Relaxed point defects in ZnMgO2 (P4/mmm)

Each is one defect in a periodic cell, named by the atoms that it adds and removes. Nearby atoms may have rearranged, and its site needn't be the most stable one. Unless it was free, the lattice is the bulk crystal's, which may come from another functional.

One Zn vacancy (Mg18O36Zn17, charge -2), loosely relaxed in r2SCAN:
71
Lattice="-2.9992 -2.9992 8.4698 5.9984 -5.9984 4.2349 2.9992 8.9976 0" pbc="T T T"
Mg 1.465 -1.457 2.062
O 3.004 -0.001 2.11
Mg 1.466 1.458 2.064
O 3.006 3.002 2.129
Mg 1.507 4.501 2.102
Mg 4.506 4.503 2.118
O 3.005 6.003 2.119
O -0.001 0.001 2.233
O 4.413 -4.412 4.235
Zn 6.004 -3.111 4.229
Zn 2.99 -2.993 4.224
O -1.498 -1.499 4.23
O 1.523 -1.522 4.243
O 4.512 -1.475 4.233
Zn -0.002 -0.002 4.237
Zn 2.992 0.004 4.222
Zn 5.995 -0.024 4.226
O 7.404 1.413 4.234
O 1.512 1.512 4.237
O 4.488 1.499 4.231
Zn 0.001 2.998 4.23
Zn 3.014 3.001 4.229
Zn 6.1 2.998 4.23
O 1.511 4.481 4.223
O 4.485 4.498 4.235
Zn 2.988 6.001 4.23
Mg 4.541 -4.527 6.301
O 0.004 -3 6.348
O 6.009 -2.998 6.349
Mg 4.497 -1.518 6.346
O 0.007 0.006 6.316
O 3.007 0.003 6.348
Mg 4.512 1.508 6.337
Mg 7.538 1.533 6.3
O 0.001 3 6.349
O 3.003 2.99 6.336
Mg 4.499 4.491 6.348
O 2.987 -2.995 6.361
Mg -1.537 -1.543 6.393
Mg 1.495 -1.496 6.359
O 5.986 -0.01 6.382
Mg 1.501 1.508 6.351
O 6.011 3.002 6.35
Mg 1.463 4.536 6.395
Zn 3.013 -6.002 8.465
O 1.516 -4.497 8.461
O 4.491 -4.484 8.475
Zn -0.1 -2.998 8.465
Zn 2.99 -3.002 8.467
O 1.514 -1.501 8.466
O 4.49 -1.512 8.459
O -1.401 -1.413 8.46
Zn 0.01 0.023 8.469
Zn 3.011 -0.006 8.472
Zn 6.006 0 8.46
O -1.497 1.499 8.466
O 1.49 1.474 8.463
O 4.478 1.519 8.456
Zn 3.013 2.992 8.471
Zn -0.002 3.109 8.472
O 1.589 4.412 8.462
O 5.995 -0.002 10.465
O 3.002 -6.003 10.581
Mg 1.497 -4.506 10.578
Mg 4.496 -4.495 10.595
O 2.992 -3.002 10.567
Mg 1.502 -1.497 10.583
Mg 4.536 -1.463 10.632
O 3.004 0.002 10.583
Mg 4.537 1.462 10.635
O 2.999 3 10.583
